Relaxed structures: Pm-3m Ca3PN(110) on Pm-3m SrTiO3(100)

3 cells of Ca3PN(110) on 6 of SrTiO3(100), with [1-11] along [010]; the film is strained by +1.7% and −4.1% in the plane and +0.9% along its normal. The learned potential PET-MAD placed the film on the substrate, for up to three pairs of terminations. DFT then relaxed up to 6 Å on each side of the interface, with the rest of the substrate held and the rest of the film rigid, and the same atoms of each slab alone.

The interface (63 Ca, 21 N, 90 O, 21 P, 30 Sr and 30 Ti atoms), relaxed in r2SCAN+rVV10:
255
Lattice="7.804 0 0 0 11.7059 0 0 0 56" pbc="T T F"
O 1.948 1.948 7.271
O 5.85 1.948 7.271
O 1.948 5.85 7.271
O 5.85 5.85 7.271
O 1.948 9.752 7.271
O 5.85 9.752 7.271
Sr 0.004 0.002 7.479
Sr 3.906 0.002 7.479
Sr 0.004 3.904 7.479
Sr 3.906 3.904 7.479
Sr 0.004 7.806 7.479
Sr 3.906 7.806 7.479
O 3.901 1.949 9.217
O 7.803 1.949 9.217
Ti 1.952 1.952 9.171
Ti 5.854 1.952 9.171
O 1.95 3.9 9.216
O 5.852 3.9 9.216
Ti 1.952 5.854 9.171
O 3.901 5.851 9.217
Ti 5.854 5.854 9.171
O 7.803 5.851 9.217
O 1.95 7.802 9.216
O 5.852 7.802 9.216
Ti 1.952 9.756 9.171
O 3.901 9.753 9.217
Ti 5.854 9.756 9.171
O 7.803 9.753 9.217
O 1.95 11.704 9.216
O 5.852 11.704 9.216
Sr 0.002 0.001 11.225
Sr 3.904 0.001 11.225
O 1.95 1.949 11.182
O 5.852 1.949 11.182
Sr 0.002 3.903 11.225
Sr 3.904 3.903 11.225
O 1.95 5.851 11.182
O 5.852 5.851 11.182
Sr 0.002 7.805 11.225
Sr 3.904 7.805 11.225
O 1.95 9.753 11.182
O 5.852 9.753 11.182
O 1.951 0 13.117
O 5.853 0 13.117
O 0 1.951 13.117
Ti 1.951 1.951 13.117
O 3.902 1.951 13.117
Ti 5.853 1.951 13.117
O 1.951 3.902 13.117
O 5.853 3.902 13.117
O 0 5.853 13.117
Ti 1.951 5.853 13.117
O 3.902 5.853 13.117
Ti 5.853 5.853 13.117
O 1.951 7.804 13.117
O 5.853 7.804 13.117
O 0 9.755 13.117
Ti 1.951 9.755 13.117
O 3.902 9.755 13.117
Ti 5.853 9.755 13.117
Sr 0 0 15.068
Sr 3.902 0 15.068
O 1.951 1.951 15.068
O 5.853 1.951 15.068
Sr 0 3.902 15.068
Sr 3.902 3.902 15.068
O 1.951 5.853 15.068
O 5.853 5.853 15.068
Sr 0 7.804 15.068
Sr 3.902 7.804 15.068
O 1.951 9.755 15.068
O 5.853 9.755 15.068
O 1.951 0 17.019
O 5.853 0 17.019
O 0 1.951 17.019
Ti 1.951 1.951 17.019
O 3.902 1.951 17.019
Ti 5.853 1.951 17.019
O 1.951 3.902 17.019
O 5.853 3.902 17.019
O 0 5.853 17.019
Ti 1.951 5.853 17.019
O 3.902 5.853 17.019
Ti 5.853 5.853 17.019
O 1.951 7.804 17.019
O 5.853 7.804 17.019
O 0 9.755 17.019
Ti 1.951 9.755 17.019
O 3.902 9.755 17.019
Ti 5.853 9.755 17.019
Sr 0 0 18.97
Sr 3.902 0 18.97
O 1.951 1.951 18.97
O 5.853 1.951 18.97
Sr 0 3.902 18.97
Sr 3.902 3.902 18.97
O 1.951 5.853 18.97
O 5.853 5.853 18.97
Sr 0 7.804 18.97
Sr 3.902 7.804 18.97
O 1.951 9.755 18.97
O 5.853 9.755 18.97
O 3.906 1.951 20.924
Ti 5.849 1.955 20.869
O 7.774 1.951 20.93
O 1.951 3.902 20.927
O 5.856 3.902 20.922
O 3.935 5.851 20.931
Ti 5.852 5.85 20.869
O 7.803 5.856 20.924
O 1.956 7.823 20.913
O 0.013 9.754 20.934
Ti 1.948 9.755 20.878
O 3.892 9.757 20.935
O 1.951 11.688 20.913
O 5.848 0.024 20.956
Ti 1.943 1.942 20.972
Ti 1.953 5.863 20.972
O 5.86 7.78 20.956
Ti 5.85 9.755 21.008
O 1.907 1.917 22.831
Sr 0.102 3.908 22.83
Sr 3.798 3.897 22.83
O 1.997 5.888 22.832
Sr 0.029 7.813 22.822
Sr 3.87 11.699 22.822
O 5.785 2.009 22.916
O 5.925 5.797 22.916
Sr 3.904 7.824 22.875
O 1.952 9.755 22.909
O 5.854 9.755 22.856
Sr 7.798 11.687 22.875
Ti 5.8 1.961 24.734
Ti 5.907 5.844 24.732
O 1.952 3.903 24.817
Ti 1.951 9.756 24.794
O 3.868 1.956 24.9
O 7.691 1.959 24.863
O 0.035 5.849 24.902
O 4.017 5.846 24.861
O 1.979 7.835 24.887
O 3.885 9.748 24.919
O 0.018 9.763 24.918
O 1.925 11.677 24.886
O 5.827 0.051 24.956
O 5.88 7.754 24.958
Ti 1.848 1.938 25.101
O 5.854 3.903 25.075
Ti 2.056 5.867 25.101
Ti 5.853 9.756 25.196
Ca 3.824 0 26.309
Ca 0.079 7.807 26.309
Ca 3.801 3.83 26.382
Ca 0.1 3.973 26.381
Ca 3.989 7.822 26.597
Ca 7.716 11.692 26.598
N 1.654 1.969 26.905
N 2.257 5.836 26.905
N 5.854 9.757 27.015
P 1.951 9.757 27.735
P 5.192 1.858 27.998
P 6.532 5.949 28.007
Ca 2.173 1.151 29.128
Ca 1.725 6.648 29.124
Ca 6.848 8.605 29.268
Ca 4.868 10.911 29.266
Ca 7.279 3.063 29.433
Ca 4.436 4.755 29.434
Ca 1.957 9.754 30.691
N 3.328 0.019 30.814
N 0.583 7.789 30.816
P 1.955 3.904 30.988
N 5.856 3.905 30.962
P 7.196 0.018 31.108
Ca 4.687 1.876 31.052
Ca 7.026 5.934 31.059
P 4.519 7.79 31.109
Ca 1.955 0.978 32.61
Ca 7.158 2.929 32.61
Ca 4.556 4.88 32.61
Ca 1.955 6.831 32.61
Ca 7.158 8.782 32.61
Ca 4.556 10.733 32.61
Ca 7.158 0.002 34.285
N 0.654 1.953 34.285
P 4.556 1.953 34.285
Ca 1.955 3.904 34.285
N 3.256 5.855 34.285
P 7.158 5.855 34.285
Ca 4.556 7.806 34.285
P 1.955 9.757 34.285
N 5.857 9.757 34.285
Ca 1.955 0.978 35.96
Ca 7.158 2.929 35.96
Ca 4.556 4.88 35.96
Ca 1.955 6.831 35.96
Ca 7.158 8.782 35.96
Ca 4.556 10.733 35.96
N 3.256 0.002 37.635
P 7.158 0.002 37.635
Ca 4.556 1.953 37.635
P 1.955 3.904 37.635
N 5.857 3.904 37.635
Ca 7.158 5.855 37.635
N 0.654 7.806 37.635
P 4.556 7.806 37.635
Ca 1.955 9.757 37.635
Ca 1.955 0.978 39.31
Ca 7.158 2.929 39.31
Ca 4.556 4.88 39.31
Ca 1.955 6.831 39.31
Ca 7.158 8.782 39.31
Ca 4.556 10.733 39.31
Ca 7.158 0.002 40.985
N 0.654 1.953 40.985
P 4.556 1.953 40.985
Ca 1.955 3.904 40.985
N 3.256 5.855 40.985
P 7.158 5.855 40.985
Ca 4.556 7.806 40.985
P 1.955 9.757 40.985
N 5.857 9.757 40.985
Ca 1.955 0.978 42.66
Ca 7.158 2.929 42.66
Ca 4.556 4.88 42.66
Ca 1.955 6.831 42.66
Ca 7.158 8.782 42.66
Ca 4.556 10.733 42.66
P 1.903 3.896 44.236
P 4.504 7.798 44.236
P 7.106 11.7 44.236
N 3.247 0.015 44.334
Ca 4.6 1.932 44.328
N 5.848 3.917 44.334
Ca 7.201 5.834 44.328
N 0.645 7.819 44.334
Ca 1.999 9.736 44.328
Ca 1.727 1.131 45.745
Ca 4.328 5.033 45.745
Ca 6.929 8.935 45.745
Ca 7.019 3.087 46.209
Ca 1.817 6.989 46.209
Ca 4.418 10.891 46.209
P 4.494 2.053 47.412
P 7.095 5.955 47.412
P 1.892 9.857 47.412
N 0.771 1.873 47.73
N 3.372 5.775 47.73
N 5.973 9.677 47.73
Ca 6.956 0.158 47.81
Ca 1.754 4.06 47.81
Ca 4.355 7.962 47.81
Ca 2.369 0.738 48.783
Ca 4.971 4.64 48.783
Ca 7.572 8.542 48.783

The strained slab of Pm-3m Ca3PN(110) alone (63 Ca, 21 N and 21 P atoms), relaxed in r2SCAN+rVV10:
105
Lattice="7.804 0 0 0 11.7059 0 0 0 35.84" pbc="T T F"
Ca 2.405 0.704 6.774
Ca 5.004 4.612 6.771
Ca 7.612 8.523 6.771
Ca 6.943 0.176 7.712
Ca 1.751 4.054 7.732
N 0.788 1.857 7.791
N 3.389 5.753 7.803
Ca 4.4 7.933 7.8
N 6.002 9.675 7.801
P 4.508 2.048 8.109
P 7.107 5.954 8.098
P 1.91 9.851 8.123
Ca 1.814 6.985 9.339
Ca 4.423 10.887 9.346
Ca 7.028 3.085 9.358
Ca 1.719 1.107 9.792
Ca 4.306 4.996 9.797
Ca 6.967 8.983 9.798
N 3.243 0.015 11.2
Ca 4.593 1.93 11.223
N 5.839 3.917 11.198
Ca 7.175 5.855 11.202
N 0.644 7.823 11.198
Ca 2.014 9.727 11.229
P 7.102 0.008 11.283
P 1.892 3.897 11.271
P 4.51 7.807 11.259
Ca 1.956 0.978 12.896
Ca 7.158 2.929 12.896
Ca 4.557 4.88 12.896
Ca 1.956 6.831 12.896
Ca 7.158 8.782 12.896
Ca 4.557 10.733 12.896
Ca 7.158 0.003 14.571
N 0.655 1.954 14.571
P 4.557 1.954 14.571
Ca 1.956 3.905 14.571
N 3.256 5.856 14.571
P 7.158 5.856 14.571
Ca 4.557 7.806 14.571
P 1.956 9.758 14.571
N 5.858 9.758 14.571
Ca 1.956 0.978 16.246
Ca 7.158 2.929 16.246
Ca 4.557 4.88 16.246
Ca 1.956 6.831 16.246
Ca 7.158 8.782 16.246
Ca 4.557 10.733 16.246
N 3.256 0.003 17.921
P 7.158 0.003 17.921
Ca 4.557 1.954 17.921
P 1.956 3.905 17.921
N 5.858 3.905 17.921
Ca 7.158 5.856 17.921
N 0.655 7.806 17.921
P 4.557 7.806 17.921
Ca 1.956 9.758 17.921
Ca 1.956 0.978 19.596
Ca 7.158 2.929 19.596
Ca 4.557 4.88 19.596
Ca 1.956 6.831 19.596
Ca 7.158 8.782 19.596
Ca 4.557 10.733 19.596
Ca 7.158 0.003 21.271
N 0.655 1.954 21.271
P 4.557 1.954 21.271
Ca 1.956 3.905 21.271
N 3.256 5.856 21.271
P 7.158 5.856 21.271
Ca 4.557 7.806 21.271
P 1.956 9.758 21.271
N 5.858 9.758 21.271
Ca 1.956 0.978 22.946
Ca 7.158 2.929 22.946
Ca 4.557 4.88 22.946
Ca 1.956 6.831 22.946
Ca 7.158 8.782 22.946
Ca 4.557 10.733 22.946
P 1.904 3.897 24.521
P 4.505 7.798 24.521
P 7.106 11.7 24.521
N 3.248 0.015 24.62
Ca 4.601 1.932 24.614
N 5.849 3.917 24.62
Ca 7.202 5.834 24.614
N 0.646 7.819 24.62
Ca 2 9.736 24.614
Ca 1.728 1.131 26.031
Ca 4.329 5.033 26.031
Ca 6.93 8.935 26.031
Ca 7.02 3.088 26.495
Ca 1.817 6.99 26.495
Ca 4.419 10.892 26.495
P 4.494 2.053 27.698
P 7.096 5.955 27.698
P 1.893 9.857 27.698
N 0.772 1.873 28.016
N 3.373 5.775 28.016
N 5.974 9.677 28.016
Ca 6.957 0.158 28.096
Ca 1.754 4.06 28.096
Ca 4.356 7.962 28.096
Ca 2.37 0.738 29.069
Ca 4.972 4.64 29.069
Ca 7.573 8.542 29.069
